Relaxed crystal structures

CrNi2Ga2 (P4/nmm), relaxed in r2SCAN:
{"group": "P4/nmm", "origin": 2, "cell": {"a": 4.193, "c": 13.892}, "sites": [["Cr", "2a", 0.75, 0.25, 0], ["Cr", "2c", 0.25, 0.25, 0.097], ["Ni", "4f", 0.75, 0.25, 0.209], ["Ni", "4f", 0.75, 0.25, 0.403], ["Ga", "2c", 0.25, 0.25, 0.299], ["Ga", "2c", 0.25, 0.25, 0.4985], ["Ga", "2c", 0.25, 0.25, 0.6948], ["Ga", "2c", 0.25, 0.25, 0.8907]]}

CrNi2Ga2 (P-3m1), relaxed in r2SCAN:
{"group": "P-3m1", "cell": {"a": 4.085, "c": 4.774}, "sites": [["Cr", "1a", 0, 0, 0], ["Ni", "2d", "1/3", "2/3", 0.1518], ["Ga", "2d", "1/3", "2/3", 0.6526]]}

CrNi2Ga2 (P4/nmm), relaxed in r2SCAN:
{"group": "P4/nmm", "origin": 2, "cell": {"a": 4.132, "c": 56.926}, "sites": [["Cr", "2c", 0.25, 0.25, -0.0001], ["Cr", "4f", 0.75, 0.25, 0.0261], ["Cr", "2c", 0.25, 0.25, 0.0519], ["Cr", "2c", 0.25, 0.25, 0.9474], ["Cr", "4f", 0.75, 0.25, 0.0778], ["Cr", "2c", 0.25, 0.25, 0.1032], ["Ga", "2c", 0.25, 0.25, 0.894], ["Ni", "4f", 0.75, 0.25, 0.1307], ["Ni", "4f", 0.75, 0.25, 0.1791], ["Ni", "4f", 0.75, 0.25, 0.2282], ["Ni", "4f", 0.75, 0.25, 0.2779], ["Ni", "4f", 0.75, 0.25, 0.3272], ["Ni", "4f", 0.75, 0.25, 0.3765], ["Ni", "4f", 0.75, 0.25, 0.4259], ["Ni", "4f", 0.75, 0.25, 0.4753], ["Ga", "2c", 0.25, 0.25, 0.1536], ["Ga", "2c", 0.25, 0.25, 0.2036], ["Ga", "2c", 0.25, 0.25, 0.253], ["Ga", "2c", 0.25, 0.25, 0.3025], ["Ga", "2c", 0.25, 0.25, 0.3518], ["Ga", "2c", 0.25, 0.25, 0.4012], ["Ga", "2c", 0.25, 0.25, 0.4506], ["Ga", "2c", 0.25, 0.25, 0.5], ["Ga", "2c", 0.25, 0.25, 0.5494], ["Ga", "2c", 0.25, 0.25, 0.5988], ["Ga", "2c", 0.25, 0.25, 0.6482], ["Ga", "2c", 0.25, 0.25, 0.6975], ["Ga", "2c", 0.25, 0.25, 0.7469], ["Ga", "2c", 0.25, 0.25, 0.7961], ["Ga", "2c", 0.25, 0.25, 0.8452]]}

CrNi2Ga2 (P2/m), relaxed in r2SCAN:
{"group": "P2/m", "cell": {"a": 4.963, "b": 4.017, "c": 54.785, "beta": 91.48}, "sites": [["Ni", "1a", 0, 0, 0], ["Ni", "1d", 0.5, 0, 0], ["Ni", "2m", 0.0221, 0, 0.0772], ["Ni", "2m", 0.5221, 0, 0.0772], ["Ni", "2m", 0.0441, 0, 0.1544], ["Ni", "2m", 0.5442, 0, 0.1544], ["Ni", "2m", 0.0661, 0, 0.2316], ["Ni", "2m", 0.5662, 0, 0.2316], ["Ni", "2m", 0.0866, 0, 0.309], ["Ni", "2m", 0.5889, 0, 0.3088], ["Ni", "2m", 0.1184, 0, 0.3883], ["Ni", "2m", 0.6117, 0, 0.388], ["Ni", "2m", 0.261, 0, 0.0386], ["Ni", "2m", 0.7831, 0, 0.1158], ["Ni", "2m", 0.3051, 0, 0.193], ["Ni", "2m", 0.8273, 0, 0.2703], ["Ni", "2m", 0.3505, 0, 0.3473], ["Ga", "2m", 0.761, 0, 0.0386], ["Ga", "2m", 0.2831, 0, 0.1158], ["Ga", "2m", 0.8051, 0, 0.193], ["Ga", "2m", 0.3268, 0, 0.2702], ["Ga", "2m", 0.8516, 0, 0.3485], ["Ga", "2n", 0.2536, 0.5, 0.0126], ["Ga", "2n", 0.2685, 0.5, 0.0646], ["Ga", "2n", 0.7757, 0.5, 0.0898], ["Ga", "2n", 0.7905, 0.5, 0.1418], ["Ga", "2n", 0.2978, 0.5, 0.1671], ["Ga", "2n", 0.3126, 0.5, 0.219], ["Ga", "2n", 0.8198, 0.5, 0.2444], ["Ga", "2n", 0.8342, 0.5, 0.2962], ["Ga", "2n", 0.3409, 0.5, 0.3202], ["Ga", "2n", 0.3684, 0.5, 0.3689], ["Ga", "2n", 0.8219, 0.5, 0.405], ["Cr", "2n", 0.32, 0.5, 0.4133], ["Cr", "2m", 0.4887, 0, 0.433], ["Cr", "2m", 0.9839, 0, 0.4329], ["Cr", "2n", 0.1562, 0.5, 0.4552], ["Cr", "2n", 0.6597, 0.5, 0.4555], ["Cr", "2m", 0.3286, 0, 0.4777], ["Cr", "2m", 0.8291, 0, 0.4776], ["Cr", "1f", 0, 0.5, 0.5], ["Cr", "1h", 0.5, 0.5, 0.5]]}

CrNi2Ga2 (P2/m), relaxed in r2SCAN:
{"group": "P2/m", "cell": {"a": 4.958, "b": 4.017, "c": 47.983, "beta": 90.39}, "sites": [["Ni", "1a", 0, 0, 0], ["Ni", "1d", 0.5, 0, 0], ["Ni", "2m", 0.0057, 0, 0.0881], ["Ni", "2m", 0.5057, 0, 0.0881], ["Ni", "2m", 0.0115, 0, 0.1763], ["Ni", "2m", 0.5116, 0, 0.1763], ["Ni", "2m", 0.0175, 0, 0.2645], ["Ni", "2m", 0.5177, 0, 0.2644], ["Ni", "2m", 0.028, 0, 0.3524], ["Ni", "2m", 0.5198, 0, 0.3522], ["Ni", "2m", 0.2529, 0, 0.0441], ["Ni", "2m", 0.7586, 0, 0.1322], ["Ni", "2m", 0.2646, 0, 0.2204], ["Ni", "2m", 0.7708, 0, 0.3086], ["Ni", "2m", 0.2824, 0, 0.3985], ["Ga", "2m", 0.7529, 0, 0.0441], ["Ga", "2m", 0.2587, 0, 0.1322], ["Ga", "2m", 0.7646, 0, 0.2204], ["Ga", "2m", 0.2705, 0, 0.3084], ["Ga", "2m", 0.779, 0, 0.3957], ["Ga", "2n", 0.251, 0.5, 0.0144], ["Ga", "2n", 0.2548, 0.5, 0.0737], ["Ga", "2n", 0.7567, 0.5, 0.1026], ["Ga", "2n", 0.7607, 0.5, 0.1618], ["Ga", "2n", 0.2625, 0.5, 0.1908], ["Ga", "2n", 0.2668, 0.5, 0.25], ["Ga", "2n", 0.7687, 0.5, 0.2788], ["Ga", "2n", 0.7728, 0.5, 0.3386], ["Ga", "2n", 0.2725, 0.5, 0.3703], ["Cr", "2n", 0.5086, 0.5, 0.4232], ["Cr", "2n", 1.0057, 0.5, 0.4233], ["Cr", "2m", 0.6657, 0, 0.4486], ["Cr", "2m", 0.1662, 0, 0.449], ["Cr", "2n", 0.8343, 0.5, 0.4744], ["Cr", "2n", 0.3349, 0.5, 0.4744], ["Cr", "1c", 0, 0, 0.5], ["Cr", "1g", 0.5, 0, 0.5]]}

CrNi2Ga2 (Pmma), relaxed in r2SCAN:
{"group": "Pmma", "cell": {"a": 5.045, "b": 3.992, "c": 6.695}, "sites": [["Ni", "2a", 0, 0, 0], ["Ni", "2e", 0.25, 0, 0.3296], ["Ga", "2e", 0.25, 0, 0.6956], ["Ga", "2f", 0.25, 0.5, 0.1199], ["Cr", "2d", 0, 0.5, 0.5]]}

CrNi2Ga2 (Cmmm), relaxed in r2SCAN:
{"group": "Cmmm", "cell": {"a": 3.763, "b": 19.418, "c": 3.369}, "sites": [["Cr", "2a", 0, 0, 0], ["Cr", "2c", 0.5, 0, 0.5], ["Ni", "4i", 0, 0.3954, 0], ["Ni", "4i", 0, 0.2025, 0], ["Ga", "4j", 0, 0.1023, 0.5], ["Ga", "4j", 0, 0.2996, 0.5]]}

CrNi2Ga2 (Cmmm), relaxed in r2SCAN:
{"group": "Cmmm", "cell": {"a": 3.365, "b": 19.897, "c": 3.677}, "sites": [["Cr", "2a", 0, 0, 0], ["Cr", "2c", 0.5, 0, 0.5], ["Ni", "4j", 0, 0.1018, 0.5], ["Ni", "4i", 0, 0.1992, 0], ["Ga", "4i", 0, 0.398, 0], ["Ga", "4j", 0, 0.3004, 0.5]]}

CrNi2Ga2 (Pm), relaxed in r2SCAN:
{"group": "Pm", "cell": {"a": 4.955, "b": 4.018, "c": 54.658, "beta": 91.43}, "sites": [["Ni", "1a", 0, 0, 0.999], ["Ga", "1a", 0.5039, 0, 0.0014], ["Ni", "1a", 0.5281, 0, 0.078], ["Ga", "1a", 0.0283, 0, 0.0781], ["Ni", "1a", 0.0496, 0, 0.1555], ["Ga", "1a", 0.5495, 0, 0.1555], ["Ni", "1a", 0.5707, 0, 0.2329], ["Ga", "1a", 0.0707, 0, 0.2329], ["Ni", "1a", 0.0918, 0, 0.3103], ["Ga", "1a", 0.5918, 0, 0.3103], ["Ni", "1a", 0.613, 0, 0.3877], ["Ga", "1a", 0.113, 0, 0.3877], ["Ni", "1a", 0.1343, 0, 0.4651], ["Ga", "1a", 0.6343, 0, 0.4651], ["Ni", "1a", 0.6556, 0, 0.5426], ["Ga", "1a", 0.1556, 0, 0.5425], ["Ni", "1a", 0.1769, 0, 0.62], ["Ga", "1a", 0.677, 0, 0.6199], ["Ni", "1a", 0.6971, 0, 0.6975], ["Ga", "1a", 0.1973, 0, 0.6971], ["Ni", "1a", 0.222, 0, 0.7765], ["Ga", "1a", 0.7283, 0, 0.7741], ["Ni", "1a", 0.2634, 0, 0.0395], ["Ni", "1a", 0.7716, 0, 0.0397], ["Ni", "1a", 0.2889, 0, 0.1167], ["Ni", "1a", 0.7887, 0, 0.1168], ["Ni", "1a", 0.3102, 0, 0.1942], ["Ni", "1a", 0.8101, 0, 0.1942], ["Ni", "1a", 0.3313, 0, 0.2716], ["Ni", "1a", 0.8313, 0, 0.2716], ["Ni", "1a", 0.3524, 0, 0.349], ["Ni", "1a", 0.8524, 0, 0.349], ["Ni", "1a", 0.3736, 0, 0.4264], ["Ni", "1a", 0.8736, 0, 0.4264], ["Ni", "1a", 0.3949, 0, 0.5038], ["Ni", "1a", 0.8949, 0, 0.5038], ["Ni", "1a", 0.4162, 0, 0.5813], ["Ni", "1a", 0.9164, 0, 0.5812], ["Ni", "1a", 0.4382, 0, 0.6587], ["Ni", "1a", 0.9373, 0, 0.6587], ["Ni", "1a", 0.4532, 0, 0.7359], ["Ni", "1a", 0.9596, 0, 0.7359], ["Ga", "1b", 0.0162, 0.5, 0.0237], ["Ga", "1b", 0.5353, 0.5, 0.1041], ["Ga", "1b", 0.0567, 0.5, 0.1815], ["Ga", "1b", 0.5778, 0.5, 0.2589], ["Ga", "1b", 0.0989, 0.5, 0.3363], ["Ga", "1b", 0.6201, 0.5, 0.4137], ["Ga", "1b", 0.1414, 0.5, 0.4912], ["Ga", "1b", 0.6628, 0.5, 0.5686], ["Ga", "1b", 0.1842, 0.5, 0.646], ["Ga", "1b", 0.6986, 0.5, 0.7237], ["Ga", "1b", 0.521, 0.5, 0.0517], ["Ga", "1b", 0.0422, 0.5, 0.1294], ["Ga", "1b", 0.5636, 0.5, 0.2069], ["Ga", "1b", 0.0848, 0.5, 0.2843], ["Ga", "1b", 0.6059, 0.5, 0.3617], ["Ga", "1b", 0.1271, 0.5, 0.4391], ["Ga", "1b", 0.6484, 0.5, 0.5165], ["Ga", "1b", 0.1698, 0.5, 0.594], ["Ga", "1b", 0.6915, 0.5, 0.6714], ["Ga", "1b", 0.1996, 0.5, 0.7496], ["Ga", "1b", 0.3899, 0.5, 0.7973], ["Ni", "1b", 0.8932, 0.5, 0.7985], ["Cr", "1a", 0.5883, 0, 0.8204], ["Cr", "1a", 0.0883, 0, 0.8203], ["Cr", "1b", 0.7511, 0.5, 0.8425], ["Cr", "1b", 0.2503, 0.5, 0.8431], ["Cr", "1a", 0.9235, 0, 0.8651], ["Cr", "1a", 0.4244, 0, 0.8651], ["Cr", "1b", 0.0938, 0.5, 0.8874], ["Cr", "1b", 0.5942, 0.5, 0.8875], ["Cr", "1a", 0.2653, 0, 0.91], ["Cr", "1a", 0.7649, 0, 0.91], ["Cr", "1b", 0.4348, 0.5, 0.9324], ["Cr", "1b", 0.9341, 0.5, 0.9324], ["Cr", "1a", 0.6086, 0, 0.955], ["Cr", "1a", 0.1078, 0, 0.9547], ["Cr", "1b", 0.7697, 0.5, 0.9773], ["Cr", "1b", 0.2726, 0.5, 0.9771]]}

CrNi2Ga2 (C2/m), relaxed in r2SCAN:
{"group": "C2/m", "cell": {"a": 107.746, "b": 4.027, "c": 4.96, "beta": 90.97}, "sites": [["Ni", "2a", 0, 0, 0], ["Ni", "2c", 0, 0, 0.5], ["Ni", "4i", 0.0392, 0, 0.0144], ["Ni", "4i", 0.0392, 0, 0.5144], ["Ni", "4i", 0.0785, 0, 0.0288], ["Ni", "4i", 0.0785, 0, 0.5289], ["Ni", "4i", 0.1177, 0, 0.0441], ["Ni", "4i", 0.1177, 0, 0.5431], ["Ni", "4i", 0.1569, 0, 0.059], ["Ni", "4i", 0.1568, 0, 0.5681], ["Ni", "4i", 0.0196, 0, 0.7572], ["Ni", "4i", 0.0589, 0, 0.2716], ["Ni", "4i", 0.0981, 0, 0.7863], ["Ni", "4i", 0.1374, 0, 0.3036], ["Ni", "4i", 0.1776, 0, 0.8174], ["Ni", "4i", 0.6876, 0, 0.1139], ["Ni", "4i", 0.1985, 0, 0.4973], ["Ga", "4i", 0.0196, 0, 0.2572], ["Ga", "4i", 0.0589, 0, 0.7716], ["Ga", "4i", 0.0981, 0, 0.2862], ["Ga", "4i", 0.1372, 0, 0.8034], ["Ga", "4i", 0.1759, 0, 0.3122], ["Ga", "4i", 0.5065, 0, 0.7524], ["Ga", "4i", 0.5328, 0, 0.762], ["Ga", "4i", 0.5457, 0, 0.2668], ["Ga", "4i", 0.572, 0, 0.2765], ["Ga", "4i", 0.5849, 0, 0.7813], ["Ga", "4i", 0.6113, 0, 0.7915], ["Ga", "4i", 0.6242, 0, 0.2957], ["Ga", "4i", 0.6506, 0, 0.317], ["Ga", "4i", 0.664, 0, 0.8317], ["Ga", "4i", 0.6873, 0, 0.6127], ["Ga", "4i", 0.1989, 0, 0.9998], ["Cr", "4i", 0.7102, 0, 0.3038], ["Cr", "4i", 0.7105, 0, 0.8033], ["Cr", "4i", 0.2217, 0, 0.1544], ["Cr", "4i", 0.2215, 0, 0.652], ["Cr", "4i", 0.733, 0, 0.9894], ["Cr", "4i", 0.733, 0, 0.4898], ["Cr", "4i", 0.2443, 0, 0.8303], ["Cr", "4i", 0.2443, 0, 0.33]]}

CrNi2Ga2 (Cmcm), relaxed in r2SCAN:
{"group": "Cmcm", "cell": {"a": 3.358, "b": 19.406, "c": 3.776}, "sites": [["Cr", "4c", 0, 0.2495, 0.25], ["Ni", "4c", 0, 0.6453, 0.25], ["Ni", "4c", 0, 0.4526, 0.25], ["Ga", "4c", 0, 0.8522, 0.25], ["Ga", "4c", 0, 0.0496, 0.25]]}

CrNi2Ga2 (P4/nmm), relaxed in r2SCAN:
{"group": "P4/nmm", "origin": 2, "cell": {"a": 4.136, "c": 28.456}, "sites": [["Cr", "2c", 0.25, 0.25, 0.0014], ["Cr", "2c", 0.25, 0.25, 0.8983], ["Cr", "4f", 0.75, 0.25, 0.0513], ["Ni", "4f", 0.75, 0.25, 0.1566], ["Ni", "4f", 0.75, 0.25, 0.2533], ["Ni", "4f", 0.75, 0.25, 0.3518], ["Ni", "4f", 0.75, 0.25, 0.4507], ["Ga", "2c", 0.25, 0.25, 0.1073], ["Ga", "2c", 0.25, 0.25, 0.2049], ["Ga", "2c", 0.25, 0.25, 0.3029], ["Ga", "2c", 0.25, 0.25, 0.4013], ["Ga", "2c", 0.25, 0.25, 0.5], ["Ga", "2c", 0.25, 0.25, 0.5988], ["Ga", "2c", 0.25, 0.25, 0.6977], ["Ga", "2c", 0.25, 0.25, 0.7976]]}
